Relaxed structures from a DFT study of Sc at the Σ5 (310)[001] symmetric tilt grain boundary in fcc Cu

They can include metastable forms and reference structures, such as a clean host or a free molecule. Learned potentials proposed many of the starting structures, and made any amorphous part.

A periodic cell (Cu159Sc), relaxed in r2SCAN with the first 24 atoms held:
160
Lattice="7.1513 5.6536 0 -7.1513 5.6536 0 0 0 23.2678" pbc="T T T"
Cu 0.894 0.896 0
Cu -4.469 4.713 0
Cu -0.894 4.713 0
Cu 2.682 4.714 0
Cu -2.682 6.549 0
Cu 0.894 6.549 0
Cu 4.47 6.549 0
Cu -0.894 10.367 0
Cu -2.681 3.13 1.147
Cu 0.894 3.131 1.147
Cu -2.682 8.784 1.147
Cu 0.894 8.784 1.147
Cu -0.894 1.404 1.563
Cu -4.469 7.059 1.563
Cu -0.894 7.058 1.563
Cu 2.682 7.058 1.563
Cu -0.894 1.404 21.704
Cu -4.469 7.059 21.704
Cu -0.894 7.058 21.704
Cu 2.682 7.058 21.704
Cu -2.681 3.13 22.12
Cu 0.894 3.131 22.12
Cu -2.682 8.784 22.12
Cu 0.894 8.784 22.12
Cu -6.256 5.357 2.093
Cu -2.682 5.357 2.095
Cu 0.893 5.357 2.094
Cu 4.469 5.357 2.092
Cu -4.468 3.697 2.699
Cu -0.894 3.697 2.699
Cu 2.68 3.696 2.699
Cu -0.891 9.35 2.698
Cu 0.894 1.955 3.284
Cu -2.682 7.607 3.286
Cu 0.894 7.609 3.284
Cu 4.47 7.608 3.283
Cu -4.467 5.932 3.822
Cu -0.895 5.932 3.821
Cu 2.681 5.933 3.818
Cu 6.26 5.932 3.818
Cu -2.681 4.24 4.381
Cu 0.891 4.242 4.381
Cu 4.47 4.24 4.367
Cu 0.899 9.895 4.381
Cu -0.895 2.543 4.96
Cu 2.682 2.54 4.961
Cu -0.89 8.195 4.96
Cu 2.688 8.197 4.96
Cu 0.895 0.842 5.525
Cu -2.679 6.492 5.531
Cu 0.895 6.496 5.524
Cu 4.471 6.493 5.522
Cu -4.459 4.809 6.085
Cu -0.898 4.809 6.086
Cu 2.691 4.804 6.068
Cu -0.898 10.458 6.068
Cu 0.89 3.108 6.64
Cu -2.679 8.759 6.63
Cu 0.902 8.762 6.639
Cu -2.68 3.111 6.651
Cu -0.903 1.402 7.216
Cu -4.462 7.065 7.226
Cu -0.894 7.065 7.224
Cu 2.698 7.056 7.216
Cu -6.259 5.369 7.763
Cu -2.678 5.381 7.816
Cu 0.902 5.369 7.762
Cu 4.472 5.353 7.791
Cu -4.454 3.689 8.331
Cu -0.902 3.689 8.332
Cu 2.687 3.698 8.311
Cu -0.89 9.35 8.31
Cu 0.877 1.947 8.876
Cu -2.677 7.645 8.921
Cu 0.919 7.604 8.876
Cu 4.473 7.59 8.913
Cu 2.696 5.929 9.506
Cu 6.249 5.927 9.506
Cu -4.475 5.962 9.519
Cu -0.877 5.964 9.519
Cu 0.876 4.276 9.998
Cu 0.921 9.932 10
Cu -2.676 4.213 10.074
Cu 4.473 4.225 10.115
Cu -0.873 2.478 10.478
Cu 2.581 2.581 10.462
Cu 2.67 8.135 10.478
Cu -0.785 8.238 10.462
Cu 0.966 0.937 11.635
Cu -4.518 4.667 11.632
Cu -0.833 4.663 11.631
Cu 2.627 4.786 11.631
Cu 0.829 6.592 11.633
Cu 4.472 6.574 11.631
Sc -2.674 6.661 11.634
Cu -0.832 10.441 11.633
Cu -0.87 2.478 12.788
Cu 2.585 2.585 12.806
Cu 2.67 8.133 12.789
Cu -0.785 8.239 12.807
Cu -2.675 4.21 13.186
Cu 4.475 4.226 13.151
Cu 0.877 4.276 13.266
Cu 0.923 9.93 13.264
Cu -4.475 5.962 13.746
Cu -0.881 5.961 13.745
Cu 2.697 5.926 13.761
Cu 6.253 5.926 13.762
Cu -2.676 7.647 14.347
Cu 0.88 1.949 14.39
Cu 0.92 7.602 14.389
Cu 4.476 7.589 14.351
Cu -4.452 3.688 14.934
Cu -0.902 3.689 14.934
Cu 2.687 3.697 14.958
Cu -0.89 9.351 14.957
Cu -2.677 5.38 15.449
Cu -6.256 5.368 15.502
Cu 0.902 5.368 15.502
Cu 4.474 5.354 15.474
Cu -0.901 1.403 16.05
Cu -4.462 7.063 16.04
Cu -0.894 7.062 16.04
Cu 2.699 7.056 16.049
Cu -2.678 3.111 16.615
Cu 0.892 3.109 16.627
Cu -2.678 8.76 16.636
Cu 0.904 8.762 16.626
Cu -4.459 4.808 17.181
Cu -0.899 4.808 17.181
Cu 2.691 4.805 17.199
Cu -0.898 10.458 17.199
Cu 0.897 0.842 17.741
Cu -2.679 6.492 17.734
Cu 0.897 6.495 17.741
Cu 4.473 6.493 17.744
Cu -0.895 2.543 18.307
Cu 2.682 2.54 18.306
Cu -0.89 8.194 18.305
Cu 2.687 8.196 18.307
Cu -2.68 4.24 18.886
Cu 0.892 4.242 18.886
Cu 4.471 4.241 18.899
Cu 0.9 9.896 18.885
Cu -4.467 5.931 19.445
Cu -0.894 5.932 19.445
Cu 2.682 5.933 19.449
Cu 6.26 5.933 19.449
Cu 0.895 1.955 19.982
Cu -2.68 7.608 19.98
Cu 0.895 7.609 19.981
Cu 4.471 7.609 19.984
Cu -4.469 3.696 20.569
Cu -0.895 3.697 20.57
Cu 2.68 3.696 20.568
Cu -0.892 9.349 20.568
Cu -6.255 5.357 21.173
Cu -2.681 5.357 21.172
Cu 0.894 5.358 21.173
Cu 4.471 5.358 21.174

A periodic cell (Cu160Sc), relaxed in r2SCAN with the first 24 atoms held:
161
Lattice="7.1513 5.6536 0 -7.1513 5.6536 0 0 0 23.2678" pbc="T T T"
Cu 0.894 0.896 0
Cu -4.469 4.713 0
Cu -0.894 4.713 0
Cu 2.682 4.714 0
Cu -2.682 6.549 0
Cu 0.894 6.549 0
Cu 4.47 6.549 0
Cu -0.894 10.367 0
Cu -2.681 3.13 1.147
Cu 0.894 3.131 1.147
Cu -2.682 8.784 1.147
Cu 0.894 8.784 1.147
Cu -0.894 1.404 1.563
Cu -4.469 7.059 1.563
Cu -0.894 7.058 1.563
Cu 2.682 7.058 1.563
Cu -0.894 1.404 21.704
Cu -4.469 7.059 21.704
Cu -0.894 7.058 21.704
Cu 2.682 7.058 21.704
Cu -2.681 3.13 22.12
Cu 0.894 3.131 22.12
Cu -2.682 8.784 22.12
Cu 0.894 8.784 22.12
Cu -6.257 5.354 2.09
Cu -2.681 5.355 2.086
Cu 0.894 5.355 2.086
Cu 4.468 5.355 2.086
Cu -4.469 3.693 2.693
Cu -0.894 3.696 2.686
Cu 2.681 3.695 2.689
Cu -0.891 9.346 2.694
Cu 0.894 1.952 3.267
Cu -2.678 7.602 3.278
Cu 0.894 7.602 3.278
Cu 4.467 7.603 3.276
Cu -4.461 5.926 3.805
Cu -0.892 5.925 3.81
Cu 2.679 5.925 3.81
Cu 6.254 5.926 3.806
Cu -2.677 4.234 4.363
Cu 0.891 4.233 4.365
Cu 4.466 4.23 4.356
Cu 0.899 9.882 4.372
Cu -0.893 2.537 4.936
Cu 2.68 2.531 4.94
Cu 2.682 8.184 4.949
Cu -0.886 8.181 4.955
Cu 0.898 0.834 5.48
Cu -2.671 6.483 5.515
Cu 0.895 6.482 5.515
Cu 4.462 6.482 5.51
Cu -0.902 10.439 6.037
Cu -4.456 4.795 6.053
Cu -0.885 4.801 6.071
Cu 2.678 4.789 6.056
Cu -2.672 3.102 6.609
Cu 0.89 3.093 6.624
Cu -2.687 8.739 6.607
Cu 0.904 8.739 6.644
Cu -0.883 1.377 7.164
Cu -4.474 7.049 7.189
Cu 2.676 7.042 7.212
Cu -0.872 7.053 7.232
Cu -6.257 5.368 7.689
Cu 4.456 5.322 7.751
Cu -2.668 5.368 7.768
Cu 0.902 5.362 7.775
Cu -4.441 3.672 8.292
Cu -0.886 3.661 8.305
Cu 2.665 3.667 8.298
Cu -0.9 9.335 8.268
Cu 4.514 7.559 8.793
Cu 0.865 1.904 8.877
Cu -2.707 7.618 8.869
Cu 0.943 7.608 8.968
Cu -0.883 5.926 9.505
Cu 2.698 5.888 9.494
Cu 6.217 5.893 9.469
Cu -4.455 5.951 9.485
Cu 0.919 10.012 9.864
Cu -2.67 4.227 9.989
Cu 0.855 4.21 10.014
Cu 4.456 4.217 10.078
Cu 2.922 8.08 10.44
Cu -0.941 8.208 10.404
Cu -0.929 2.415 10.463
Cu 2.591 2.546 10.455
Cu 0.966 0.942 11.643
Cu -0.938 4.536 11.627
Cu -4.504 4.646 11.635
Cu 2.656 4.725 11.629
Cu 0.726 6.246 11.594
Cu 4.536 6.449 11.615
Sc -2.691 6.608 11.632
Cu -0.795 10.39 11.633
Cu 0.985 8.527 11.652
Cu -0.939 2.422 12.8
Cu 2.598 2.557 12.813
Cu 2.948 8.079 12.817
Cu -0.953 8.219 12.867
Cu 0.854 4.222 13.239
Cu 4.454 4.23 13.189
Cu -2.664 4.237 13.274
Cu 0.915 10.039 13.406
Cu -0.877 5.934 13.747
Cu 2.698 5.893 13.77
Cu 6.211 5.904 13.797
Cu -4.45 5.962 13.782
Cu 0.949 7.62 14.285
Cu 0.865 1.913 14.381
Cu -2.707 7.628 14.401
Cu 4.518 7.569 14.481
Cu -4.44 3.679 14.964
Cu -0.881 3.671 14.958
Cu 2.662 3.675 14.969
Cu -0.9 9.346 15
Cu 4.456 5.33 15.515
Cu -2.664 5.375 15.496
Cu 0.903 5.371 15.485
Cu -6.255 5.379 15.58
Cu -0.868 7.059 16.027
Cu -0.879 1.386 16.103
Cu 2.675 7.049 16.052
Cu -4.475 7.056 16.076
Cu 0.893 3.1 16.642
Cu 0.907 8.747 16.618
Cu -2.671 3.111 16.657
Cu -2.686 8.746 16.66
Cu -4.455 4.8 17.209
Cu -0.884 4.807 17.195
Cu 2.677 4.796 17.21
Cu -0.902 10.446 17.23
Cu -2.669 6.489 17.747
Cu 0.896 6.487 17.748
Cu 0.901 0.84 17.788
Cu 4.464 6.488 17.756
Cu -0.892 2.542 18.332
Cu 2.681 2.537 18.328
Cu -0.885 8.184 18.308
Cu 2.682 8.189 18.316
Cu -2.676 4.24 18.902
Cu 0.893 4.237 18.902
Cu 4.467 4.236 18.91
Cu 0.9 9.886 18.893
Cu -4.46 5.927 19.46
Cu -0.891 5.929 19.456
Cu 2.68 5.929 19.457
Cu 6.255 5.929 19.462
Cu 0.896 1.954 20
Cu -2.676 7.606 19.986
Cu 0.895 7.605 19.987
Cu 4.468 7.607 19.99
Cu -4.469 3.695 20.575
Cu -0.895 3.699 20.582
Cu 2.681 3.697 20.579
Cu -0.891 9.346 20.571
Cu -6.256 5.356 21.176
Cu -2.68 5.356 21.181
Cu 0.895 5.357 21.18
Cu 4.47 5.357 21.18

A periodic cell (Cu159Sc), relaxed in r2SCAN with the first 24 atoms held:
160
Lattice="7.1513 5.6536 0 -7.1513 5.6536 0 0 0 23.2678" pbc="T T T"
Cu 0.894 0.896 0
Cu -4.469 4.713 0
Cu -0.894 4.713 0
Cu 2.682 4.714 0
Cu -2.682 6.549 0
Cu 0.894 6.549 0
Cu 4.47 6.549 0
Cu -0.894 10.367 0
Cu -2.681 3.13 1.147
Cu 0.894 3.131 1.147
Cu -2.682 8.784 1.147
Cu 0.894 8.784 1.147
Cu -0.894 1.404 1.563
Cu -4.469 7.059 1.563
Cu -0.894 7.058 1.563
Cu 2.682 7.058 1.563
Cu -0.894 1.404 21.704
Cu -4.469 7.059 21.704
Cu -0.894 7.058 21.704
Cu 2.682 7.058 21.704
Cu -2.681 3.13 22.12
Cu 0.894 3.131 22.12
Cu -2.682 8.784 22.12
Cu 0.894 8.784 22.12
Cu -6.258 5.343 2.087
Cu -2.681 5.342 2.087
Cu 0.895 5.343 2.087
Cu 4.469 5.342 2.09
Cu -4.47 3.672 2.695
Cu -0.892 3.673 2.695
Cu 2.683 3.67 2.696
Cu -0.894 9.324 2.696
Cu 0.895 1.92 3.275
Cu -2.681 7.57 3.274
Cu 0.893 7.574 3.276
Cu 4.469 7.572 3.264
Cu -4.469 5.888 3.811
Cu -0.891 5.888 3.813
Cu 2.681 5.886 3.812
Cu 6.259 5.887 3.81
Cu -2.68 4.186 4.368
Cu 0.897 4.188 4.368
Cu 4.471 4.179 4.37
Cu 0.893 9.842 4.366
Cu -0.9 2.478 4.935
Cu 2.688 2.477 4.947
Cu -0.897 8.131 4.946
Cu 2.692 8.132 4.935
Cu 0.891 0.767 5.509
Cu -2.681 6.417 5.508
Cu 0.898 6.42 5.51
Cu 4.471 6.412 5.49
Cu -4.465 4.719 6.064
Cu -0.893 4.717 6.065
Cu 2.695 4.716 6.068
Cu -0.902 10.37 6.067
Cu -2.681 3.003 6.626
Cu 0.888 3.018 6.598
Cu 0.904 8.673 6.595
Cu -2.68 8.665 6.651
Cu -0.919 1.313 7.177
Cu -4.457 6.96 7.188
Cu -0.902 6.961 7.188
Cu 2.713 6.967 7.178
Cu -6.267 5.246 7.743
Cu 0.908 5.245 7.743
Cu -2.679 5.223 7.753
Cu 4.471 5.26 7.787
Cu -4.458 3.559 8.323
Cu -0.902 3.555 8.323
Cu 2.696 3.559 8.324
Cu -0.899 9.214 8.321
Cu 0.879 1.849 8.79
Cu 0.917 7.503 8.786
Cu -2.678 7.436 8.922
Cu 4.47 7.5 8.955
Cu -4.475 5.773 9.401
Cu -0.882 5.769 9.398
Cu 2.661 5.859 9.435
Cu 6.282 5.86 9.429
Cu 0.942 4.118 10.028
Cu 0.846 9.778 10.033
Cu -2.679 4.116 10.132
Sc 4.481 3.997 10.433
Cu 2.519 2.24 10.459
Cu -0.811 2.398 10.498
Cu -0.717 7.884 10.457
Cu 2.599 8.058 10.496
Cu -4.531 4.835 11.59
Cu -0.819 4.83 11.589
Cu -2.675 6.667 11.635
Cu 2.493 5.034 11.681
Cu 4.466 6.703 11.697
Cu -0.7 10.709 11.682
Cu 0.962 1.121 11.979
Cu 0.843 6.77 11.977
Cu 2.77 2.768 12.716
Cu -0.968 8.427 12.709
Cu -0.911 2.652 12.794
Cu 2.711 8.31 12.792
Cu -2.675 4.373 13.147
Cu 4.475 4.512 13.203
Cu 0.861 4.352 13.282
Cu 0.937 10.011 13.277
Cu -4.421 6.096 13.701
Cu -0.93 6.097 13.699
Cu 2.659 6.093 13.814
Cu 6.29 6.094 13.821
Cu 0.86 7.746 14.349
Cu -2.673 7.765 14.335
Cu 0.94 2.09 14.353
Cu 4.475 7.725 14.37
Cu -4.44 3.804 14.943
Cu -0.915 3.804 14.945
Cu 2.701 3.816 14.939
Cu -0.903 9.469 14.937
Cu -2.676 5.484 15.445
Cu -6.225 5.483 15.486
Cu 0.873 5.484 15.485
Cu 4.474 5.491 15.51
Cu -4.447 7.164 16.03
Cu -0.905 7.164 16.03
Cu -0.878 1.517 16.059
Cu 2.675 7.169 16.057
Cu -2.678 3.198 16.633
Cu 0.902 3.201 16.613
Cu -2.677 8.857 16.621
Cu 0.894 8.854 16.613
Cu -4.457 4.89 17.184
Cu -0.9 4.889 17.185
Cu 2.678 4.894 17.186
Cu -0.884 10.548 17.186
Cu 0.91 0.918 17.737
Cu -2.678 6.566 17.734
Cu 0.886 6.57 17.738
Cu 4.472 6.574 17.752
Cu -0.886 2.608 18.313
Cu 2.687 2.608 18.304
Cu -0.894 8.263 18.305
Cu 2.678 8.262 18.312
Cu -2.68 4.295 18.891
Cu 0.894 4.295 18.883
Cu 4.472 4.299 18.883
Cu 0.898 9.95 18.883
Cu -4.466 5.976 19.446
Cu -0.895 5.976 19.446
Cu 2.679 5.977 19.445
Cu 6.263 5.977 19.444
Cu 0.899 1.991 19.982
Cu -2.68 7.645 19.979
Cu 0.892 7.645 19.982
Cu 4.472 7.646 19.985
Cu -4.47 3.726 20.577
Cu -0.892 3.726 20.576
Cu 2.682 3.725 20.572
Cu -0.893 9.379 20.573
Cu -6.255 5.373 21.171
Cu -2.68 5.373 21.173
Cu 0.896 5.372 21.171
Cu 4.471 5.372 21.169

A periodic cell (Cu159Sc), relaxed in r2SCAN with the first 24 atoms held:
160
Lattice="7.1513 5.6536 0 -7.1513 5.6536 0 0 0 23.2678" pbc="T T T"
Cu 0.894 0.896 0
Cu -4.469 4.713 0
Cu -0.894 4.713 0
Cu 2.682 4.714 0
Cu -2.682 6.549 0
Cu 0.894 6.549 0
Cu 4.47 6.549 0
Cu -0.894 10.367 0
Cu -2.681 3.13 1.147
Cu 0.894 3.131 1.147
Cu -2.682 8.784 1.147
Cu 0.894 8.784 1.147
Cu -0.894 1.404 1.563
Cu -4.469 7.059 1.563
Cu -0.894 7.058 1.563
Cu 2.682 7.058 1.563
Cu -0.894 1.404 21.704
Cu -4.469 7.059 21.704
Cu -0.894 7.058 21.704
Cu 2.682 7.058 21.704
Cu -2.681 3.13 22.12
Cu 0.894 3.131 22.12
Cu -2.682 8.784 22.12
Cu 0.894 8.784 22.12
Cu -6.25 5.36 2.089
Cu -2.675 5.356 2.096
Cu 0.888 5.357 2.096
Cu 4.463 5.36 2.088
Cu -4.461 3.698 2.696
Cu -0.894 3.69 2.706
Cu 2.675 3.699 2.696
Cu -0.893 9.364 2.673
Cu 0.893 1.953 3.284
Cu -2.683 7.612 3.281
Cu 0.895 7.613 3.28
Cu 4.471 7.607 3.284
Cu -4.46 5.932 3.819
Cu -0.892 5.929 3.825
Cu 2.675 5.933 3.817
Cu 6.259 5.938 3.813
Cu -2.672 4.235 4.39
Cu 0.885 4.235 4.39
Cu 4.469 4.25 4.356
Cu 0.897 9.903 4.355
Cu -0.891 8.216 4.923
Cu -0.892 2.531 4.977
Cu 2.676 2.543 4.955
Cu 2.69 8.196 4.955
Cu 0.906 0.839 5.527
Cu -2.676 6.501 5.516
Cu 0.891 6.501 5.515
Cu 4.461 6.493 5.527
Cu -4.459 4.802 6.065
Cu -0.891 4.795 6.105
Cu 2.677 4.803 6.063
Cu -0.891 10.474 6.056
Cu -2.691 8.797 6.601
Cu 0.907 8.795 6.602
Cu -2.681 3.084 6.667
Cu 0.897 3.085 6.668
Cu -0.89 1.377 7.235
Cu -4.447 7.068 7.221
Cu -0.891 7.101 7.165
Cu 2.664 7.068 7.225
Cu -6.215 5.379 7.782
Cu -2.672 5.364 7.768
Cu 0.89 5.366 7.768
Cu 4.433 5.381 7.781
Cu -0.889 3.618 8.346
Cu -4.434 3.715 8.344
Cu 2.654 3.717 8.344
Cu -0.891 9.4 8.286
Cu -2.67 7.738 8.827
Cu 0.886 7.741 8.833
Cu 0.959 1.904 8.963
Cu 4.412 7.56 8.963
Cu -4.321 5.955 9.546
Cu 2.538 5.958 9.546
Cu 6.261 5.953 9.482
Sc -0.89 5.989 9.673
Cu -2.71 4.101 10.143
Cu 0.933 4.098 10.143
Cu 4.445 4.371 10.061
Cu 0.923 10.019 10.062
Cu -0.889 2.466 10.501
Cu 2.84 2.506 10.515
Cu 2.535 8.162 10.516
Cu -0.897 8.416 10.493
Cu 0.986 0.982 11.584
Cu 4.387 6.638 11.587
Cu -4.452 4.76 11.662
Cu 2.672 4.763 11.663
Cu -0.89 10.59 11.666
Cu -0.886 4.607 11.767
Cu -2.668 6.554 11.849
Cu 0.889 6.562 11.848
Cu -0.886 2.405 12.811
Cu 2.678 2.522 12.811
Cu -0.891 8.193 12.776
Cu 2.696 8.175 12.812
Cu 4.48 4.251 13.204
Cu 0.893 9.902 13.203
Cu -2.696 4.218 13.257
Cu 0.92 4.219 13.259
Cu -4.476 5.941 13.775
Cu 2.695 5.941 13.776
Cu 6.262 5.906 13.842
Cu -0.89 5.952 13.761
Cu 0.903 1.938 14.382
Cu -2.676 7.61 14.366
Cu 0.897 7.61 14.366
Cu 4.473 7.592 14.379
Cu -0.89 3.68 14.933
Cu -0.89 9.322 14.948
Cu -4.475 3.685 14.957
Cu 2.696 3.684 14.958
Cu -6.248 5.355 15.5
Cu -2.677 5.366 15.487
Cu 0.897 5.366 15.489
Cu 4.469 5.355 15.5
Cu -0.89 1.405 16.068
Cu -4.463 7.054 16.056
Cu -0.891 7.052 16.05
Cu 2.682 7.055 16.056
Cu -2.679 3.103 16.629
Cu 0.897 3.103 16.629
Cu -2.676 8.751 16.633
Cu 0.894 8.751 16.633
Cu -4.465 4.801 17.198
Cu -0.892 4.797 17.189
Cu 2.681 4.8 17.199
Cu -0.891 10.451 17.196
Cu 0.899 0.837 17.75
Cu -2.678 6.487 17.747
Cu 0.894 6.487 17.747
Cu 4.47 6.49 17.749
Cu -0.893 2.539 18.315
Cu 2.685 2.537 18.313
Cu -0.892 8.188 18.312
Cu 2.682 8.191 18.312
Cu -2.68 4.236 18.891
Cu 0.894 4.236 18.891
Cu 4.472 4.238 18.891
Cu 0.896 9.891 18.891
Cu 6.258 5.929 19.449
Cu -4.468 5.929 19.453
Cu -0.893 5.927 19.451
Cu 2.682 5.929 19.452
Cu 0.895 1.953 19.986
Cu -2.68 7.606 19.985
Cu 0.895 7.606 19.985
Cu 4.47 7.607 19.986
Cu -4.47 3.696 20.571
Cu -0.894 3.696 20.572
Cu 2.682 3.696 20.57
Cu -0.893 9.349 20.569
Cu -6.257 5.357 21.174
Cu -2.681 5.356 21.175
Cu 0.895 5.357 21.174
Cu 4.471 5.357 21.174

A periodic cell (Cu159Sc), relaxed in r2SCAN with the first 24 atoms held:
160
Lattice="7.1513 5.6536 0 -7.1513 5.6536 0 0 0 23.2678" pbc="T T T"
Cu 0.894 0.896 0
Cu -4.469 4.713 0
Cu -0.894 4.713 0
Cu 2.682 4.714 0
Cu -2.682 6.549 0
Cu 0.894 6.549 0
Cu 4.47 6.549 0
Cu -0.894 10.367 0
Cu -2.681 3.13 1.147
Cu 0.894 3.131 1.147
Cu -2.682 8.784 1.147
Cu 0.894 8.784 1.147
Cu -0.894 1.404 1.563
Cu -4.469 7.059 1.563
Cu -0.894 7.058 1.563
Cu 2.682 7.058 1.563
Cu -0.894 1.404 21.704
Cu -4.469 7.059 21.704
Cu -0.894 7.058 21.704
Cu 2.682 7.058 21.704
Cu -2.681 3.13 22.12
Cu 0.894 3.131 22.12
Cu -2.682 8.784 22.12
Cu 0.894 8.784 22.12
Cu -6.256 5.356 2.092
Cu -2.681 5.356 2.095
Cu 0.894 5.357 2.092
Cu 4.469 5.354 2.081
Cu -4.467 3.697 2.698
Cu -0.894 3.697 2.7
Cu 2.681 3.693 2.698
Cu -0.892 9.348 2.696
Cu 0.892 1.952 3.283
Cu -2.68 7.604 3.283
Cu 0.897 7.607 3.282
Cu 4.471 7.607 3.285
Cu -4.469 5.933 3.821
Cu -0.891 5.933 3.822
Cu 2.692 5.926 3.814
Cu 6.25 5.926 3.813
Cu -2.68 4.241 4.383
Cu 0.897 4.239 4.375
Cu 4.471 4.235 4.364
Cu 0.893 9.893 4.374
Cu -0.894 2.537 4.959
Cu 2.683 2.541 4.957
Cu -0.89 8.195 4.956
Cu 2.688 8.193 4.959
Cu 0.873 0.834 5.509
Cu -2.679 6.5 5.537
Cu 0.919 6.488 5.508
Cu 4.471 6.476 5.526
Cu -4.472 4.802 6.069
Cu -0.884 4.801 6.07
Cu 2.69 4.801 6.084
Cu -0.897 10.455 6.084
Cu -2.678 3.082 6.636
Cu 0.891 3.11 6.633
Cu -2.68 8.773 6.642
Cu 0.901 8.767 6.632
Cu -0.907 1.405 7.231
Cu -4.493 7.058 7.199
Cu -0.862 7.06 7.197
Cu 2.701 7.061 7.23
Cu -2.676 5.327 7.748
Cu -6.259 5.38 7.769
Cu 0.903 5.381 7.769
Cu 4.47 5.354 7.822
Cu -4.465 3.705 8.329
Cu -0.888 3.704 8.33
Cu 2.648 3.723 8.359
Cu -0.853 9.38 8.36
Cu 0.876 1.977 8.88
Cu 0.918 7.637 8.878
Cu 4.472 7.624 8.933
Sc -2.673 7.57 9.098
Cu -4.61 5.923 9.544
Cu 2.663 5.974 9.546
Cu 6.279 5.971 9.546
Cu -0.737 5.926 9.552
Cu -2.675 4.352 10.041
Cu 0.905 4.246 10.082
Cu 4.471 4.342 10.127
Cu 0.892 9.908 10.084
Cu -0.897 2.547 10.492
Cu 2.691 8.205 10.49
Cu 2.502 2.517 10.584
Cu -0.701 8.178 10.586
Cu 0.873 0.916 11.73
Cu -4.456 4.767 11.652
Cu -0.893 4.764 11.654
Cu 2.685 4.762 11.657
Cu 0.925 6.573 11.732
Cu 4.47 6.63 11.659
Cu -0.89 10.419 11.659
Cu -2.676 6.583 11.819
Cu -0.885 2.525 12.792
Cu 2.724 2.528 12.846
Cu -0.926 8.183 12.848
Cu 2.685 8.181 12.792
Cu -2.675 4.233 13.226
Cu 0.9 4.239 13.216
Cu 4.474 4.268 13.229
Cu 0.899 9.895 13.214
Cu -4.463 5.939 13.774
Cu -0.891 5.94 13.773
Cu 2.68 5.952 13.756
Cu 6.268 5.952 13.758
Cu 0.903 1.957 14.36
Cu -2.677 7.611 14.41
Cu 0.897 7.611 14.359
Cu 4.475 7.606 14.354
Cu -4.466 3.689 14.946
Cu -0.887 3.689 14.946
Cu 2.686 3.707 14.962
Cu -0.889 9.36 14.963
Cu -6.25 5.371 15.484
Cu -2.677 5.366 15.488
Cu 0.897 5.371 15.483
Cu 4.474 5.377 15.487
Cu -0.889 1.409 16.043
Cu 2.686 7.063 16.042
Cu -4.471 7.066 16.056
Cu -0.884 7.066 16.055
Cu -2.677 3.106 16.622
Cu 0.896 3.11 16.626
Cu -2.679 8.77 16.64
Cu 0.9 8.764 16.627
Cu -4.465 4.807 17.189
Cu -0.893 4.808 17.19
Cu 2.683 4.812 17.198
Cu -0.89 10.466 17.198
Cu 0.896 0.841 17.743
Cu -2.679 6.497 17.741
Cu 0.899 6.496 17.742
Cu 4.473 6.496 17.744
Cu -0.892 2.542 18.308
Cu 2.682 2.545 18.313
Cu -0.89 8.199 18.312
Cu 2.685 8.195 18.307
Cu -2.68 4.241 18.887
Cu 0.893 4.243 18.889
Cu 4.472 4.244 18.896
Cu 0.898 9.896 18.889
Cu -4.468 5.933 19.448
Cu -0.893 5.933 19.447
Cu 2.683 5.933 19.451
Cu 6.259 5.934 19.452
Cu 0.896 1.955 19.983
Cu -2.68 7.61 19.983
Cu 0.896 7.609 19.983
Cu 4.471 7.609 19.984
Cu -4.469 3.697 20.569
Cu -0.895 3.697 20.569
Cu 2.68 3.699 20.572
Cu -0.892 9.352 20.572
Cu -6.254 5.357 21.174
Cu -2.681 5.358 21.172
Cu 0.892 5.358 21.174
Cu 4.471 5.357 21.177
